Relaxed structures: Fm-3m BaTe(100) on R32 Ga7Te10(01-12)

6 cells of BaTe(100) on 1 of Ga7Te10(01-12), with [011] along [01-1-1]; the film is strained by +3.0% and −3.4% in the plane and +0.3% along its normal. The learned potential PET-MAD placed the film on the substrate, for up to three pairs of terminations. DFT then relaxed up to 6 Å on each side of the interface, with the rest of the substrate held and the rest of the film rigid, and the same atoms of each slab alone.

The interface (36 Ba, 56 Ga and 116 Te atoms), relaxed in r2SCAN+rVV10:
208
Lattice="10.2237 0 0 0 14.3833 0 0 0 64" pbc="T T F"
Te 0.302 5.993 7.739
Ga 4.647 3.674 8.633
Te 7.864 12.611 8.57
Ga 9.065 10.288 8.85
Te 8.714 2.454 8.981
Te 7.324 8.446 8.962
Te 1.292 10.125 9.237
Te 4.728 0.679 9.341
Ga 9.472 0.109 9.424
Ga 1.19 7.513 9.492
Te 3.774 7.214 10.079
Te 2.015 3.575 10.21
Ga 6.684 1.876 10.557
Te 4.523 11.44 10.71
Te 1.132 13.74 11.017
Ga 6.935 12.198 11.112
Ga 2.994 1.349 11.2
Te 6.25 4.316 11.384
Ga 8.119 8.37 11.423
Ga 3.726 4.992 11.552
Te 10.017 6.6 11.685
Ga 4.259 9.128 11.839
Te 8.829 10.8 12.364
Te 7.218 0.077 12.488
Ga 9.834 0.29 13.029
Te 9.843 2.925 13.079
Te 6.194 7.913 13.196
Te 2.182 9.566 13.473
Te 3.702 1.228 13.704
Ga 1.039 7.192 13.941
Te 3.054 5.436 14.099
Ga 1.985 3.023 14.333
Ga 7.157 10.139 14.323
Te 5.43 11.927 14.945
Te 0.318 13.109 14.945
Ga 8.876 3.023 15.557
Ga 3.703 10.139 15.567
Te 7.806 5.436 15.79
Ga 9.821 7.192 15.948
Te 7.158 1.228 16.186
Te 8.678 9.566 16.416
Te 4.666 7.913 16.694
Te 1.009 2.889 16.814
Ga 1.062 0.242 16.897
Te 3.673 0 17.392
Te 2.024 10.773 17.543
Te 4.481 4.233 17.934
Ga 6.587 9.157 18.028
Te 0.924 6.572 18.19
Ga 6.927 4.984 18.272
Ga 2.798 8.413 18.535
Ga 7.956 1.222 18.621
Ga 3.827 12.176 18.883
Te 9.83 13.764 18.966
Ga 4.167 1.965 19.128
Te 6.273 11.425 19.221
Te 8.73 3.581 19.613
Te 7.081 7.192 19.764
Ga 9.692 7.434 20.258
Te 9.745 10.081 20.342
Te 6.088 0.721 20.462
Te 2.076 2.375 20.739
Te 3.596 8.42 20.97
Ga 0.933 0 21.207
Te 2.948 12.628 21.365
Ga 7.051 2.947 21.589
Ga 1.878 10.214 21.598
Te 5.324 4.735 22.211
Te 0.212 5.918 22.211
Ga 3.597 2.947 22.833
Ga 8.77 10.214 22.823
Te 7.7 12.628 23.056
Ga 9.715 0 23.214
Te 7.052 8.42 23.452
Te 8.572 2.375 23.682
Te 4.56 0.721 23.96
Te 0.903 10.081 24.08
Ga 0.956 7.434 24.163
Te 3.567 7.192 24.657
Te 1.918 3.581 24.809
Te 4.375 11.425 25.2
Ga 6.481 1.965 25.294
Ga 6.821 12.176 25.538
Te 0.818 13.764 25.456
Ga 2.692 1.222 25.801
Ga 7.85 8.413 25.887
Ga 3.721 4.984 26.149
Te 9.724 6.572 26.232
Ga 4.061 9.157 26.394
Te 6.167 4.233 26.487
Te 8.624 10.773 26.879
Te 6.975 0 27.03
Ga 9.586 0.242 27.524
Te 9.639 2.889 27.608
Te 5.982 7.913 27.727
Te 1.97 9.566 28.005
Te 3.49 1.228 28.236
Ga 0.827 7.192 28.473
Te 2.842 5.436 28.631
Ga 1.772 3.023 28.864
Ga 6.945 10.139 28.855
Te 5.218 11.927 29.477
Te 0.106 13.109 29.477
Ga 8.664 3.023 30.089
Ga 3.491 10.139 30.099
Te 7.594 5.436 30.322
Ga 9.609 7.192 30.48
Te 6.946 1.228 30.718
Te 8.466 9.566 30.948
Te 4.46 7.914 31.203
Te 0.793 2.883 31.351
Ga 0.785 0.229 31.486
Te 3.424 0.015 31.844
Te 1.77 10.761 32.023
Ga 6.399 9.127 32.542
Te 0.673 6.555 32.706
Ga 6.934 5.096 32.882
Ga 2.505 8.375 32.955
Te 4.384 4.315 33.136
Ga 7.751 1.259 33.177
Ga 3.7 12.106 33.194
Te 6.128 11.441 33.647
Te 9.592 13.744 33.624
Ga 3.91 1.762 33.767
Te 8.662 3.58 34.157
Te 6.949 7.294 34.312
Te 5.912 0.568 34.95
Ga 9.658 7.261 35.143
Te 9.307 10.088 35.267
Te 1.966 2.378 35.382
Te 3.354 8.507 35.382
Te 2.766 12.473 35.642
Ga 1.006 0.026 35.697
Te 4.916 4.659 36.001
Ga 6.865 2.848 36.164
Ga 1.463 10.108 36.164
Ba 8.532 11.822 38.438
Te 0.85 14.238 38.432
Ba 3.596 2.39 38.521
Ba 8.766 7.212 38.496
Ba 3.606 7.062 38.59
Te 6.211 0.02 38.818
Te 1.023 4.769 38.768
Te 6.118 9.453 38.761
Te 1.193 9.666 38.796
Ba 8.778 2.391 38.886
Te 6.24 4.778 38.856
Ba 3.831 11.957 38.864
Te 8.716 7.15 42.142
Te 8.727 11.941 42.119
Te 3.57 2.33 42.152
Ba 1.061 4.777 42.195
Te 3.596 7.163 42.193
Ba 6.177 9.527 42.194
Ba 1.022 14.334 42.208
Ba 6.164 14.348 42.233
Te 8.717 2.363 42.282
Ba 6.124 4.76 42.272
Ba 1.033 9.543 42.251
Te 3.575 11.963 42.266
Ba 3.594 2.357 45.718
Ba 8.706 2.357 45.718
Te 1.038 4.754 45.718
Te 6.15 4.754 45.718
Ba 3.594 7.151 45.718
Ba 8.706 7.151 45.718
Te 1.038 9.548 45.718
Te 6.15 9.548 45.718
Ba 3.594 11.946 45.718
Ba 8.706 11.946 45.718
Te 1.038 14.343 45.718
Te 6.15 14.343 45.718
Te 3.594 2.357 49.24
Te 8.706 2.357 49.24
Ba 1.038 4.754 49.24
Ba 6.15 4.754 49.24
Te 3.594 7.151 49.24
Te 8.706 7.151 49.24
Ba 1.038 9.548 49.24
Ba 6.15 9.548 49.24
Te 3.594 11.946 49.24
Te 8.706 11.946 49.24
Ba 1.038 14.343 49.24
Ba 6.15 14.343 49.24
Te 1.042 4.761 52.741
Te 6.154 4.761 52.741
Te 1.042 9.555 52.741
Te 6.154 9.555 52.741
Te 1.042 14.35 52.741
Te 6.154 14.35 52.741
Ba 3.6 2.362 52.763
Ba 8.712 2.362 52.763
Ba 3.6 7.157 52.763
Ba 8.712 7.157 52.763
Ba 3.6 11.951 52.763
Ba 8.712 11.951 52.763
Te 3.599 2.362 56.242
Te 8.711 2.362 56.242
Ba 1.044 4.757 56.163
Ba 6.156 4.757 56.163
Te 3.599 7.156 56.242
Te 8.711 7.156 56.242
Ba 1.044 9.551 56.163
Ba 6.156 9.551 56.163
Te 3.599 11.95 56.242
Te 8.711 11.95 56.242
Ba 1.044 14.346 56.163
Ba 6.156 14.346 56.163

The strained slab of Fm-3m BaTe(100) alone (36 Ba and 36 Te atoms), relaxed in r2SCAN+rVV10:
72
Lattice="10.2237 0 0 0 14.3833 0 0 0 30.72" pbc="T T F"
Te 1.032 4.751 6.598
Te 6.144 4.751 6.598
Te 1.032 9.546 6.598
Te 6.144 9.546 6.598
Te 1.032 14.34 6.598
Te 6.144 14.34 6.598
Ba 3.589 2.352 6.677
Ba 8.7 2.352 6.677
Ba 3.589 7.146 6.677
Ba 8.7 7.146 6.677
Ba 3.589 11.941 6.677
Ba 8.7 11.941 6.677
Te 3.585 2.355 10.098
Te 8.697 2.355 10.098
Ba 1.03 4.75 10.076
Ba 6.141 4.75 10.076
Te 3.585 7.149 10.098
Te 8.697 7.149 10.098
Ba 1.03 9.544 10.076
Ba 6.141 9.544 10.076
Te 3.585 11.944 10.098
Te 8.697 11.944 10.098
Ba 1.03 14.339 10.076
Ba 6.141 14.339 10.076
Ba 3.583 2.349 13.599
Ba 8.695 2.349 13.599
Te 1.027 4.746 13.599
Te 6.139 4.746 13.599
Ba 3.583 7.144 13.599
Ba 8.695 7.144 13.599
Te 1.027 9.541 13.599
Te 6.139 9.541 13.599
Ba 3.583 11.938 13.599
Ba 8.695 11.938 13.599
Te 1.027 14.335 13.599
Te 6.139 14.335 13.599
Te 3.583 2.349 17.12
Te 8.695 2.349 17.12
Ba 1.027 4.746 17.12
Ba 6.139 4.746 17.12
Te 3.583 7.144 17.12
Te 8.695 7.144 17.12
Ba 1.027 9.541 17.12
Ba 6.139 9.541 17.12
Te 3.583 11.938 17.12
Te 8.695 11.938 17.12
Ba 1.027 14.335 17.12
Ba 6.139 14.335 17.12
Ba 3.589 2.355 20.643
Ba 8.701 2.355 20.643
Te 1.031 4.753 20.622
Te 6.143 4.753 20.622
Ba 3.589 7.149 20.643
Ba 8.701 7.149 20.643
Te 1.031 9.548 20.622
Te 6.143 9.548 20.622
Ba 3.589 11.944 20.643
Ba 8.701 11.944 20.643
Te 1.031 14.342 20.622
Te 6.143 14.342 20.622
Ba 1.033 4.749 24.043
Ba 6.145 4.749 24.043
Ba 1.033 9.544 24.043
Ba 6.145 9.544 24.043
Ba 1.033 14.338 24.043
Ba 6.145 14.338 24.043
Te 3.588 2.354 24.122
Te 8.7 2.354 24.122
Te 3.588 7.149 24.122
Te 8.7 7.149 24.122
Te 3.588 11.943 24.122
Te 8.7 11.943 24.122
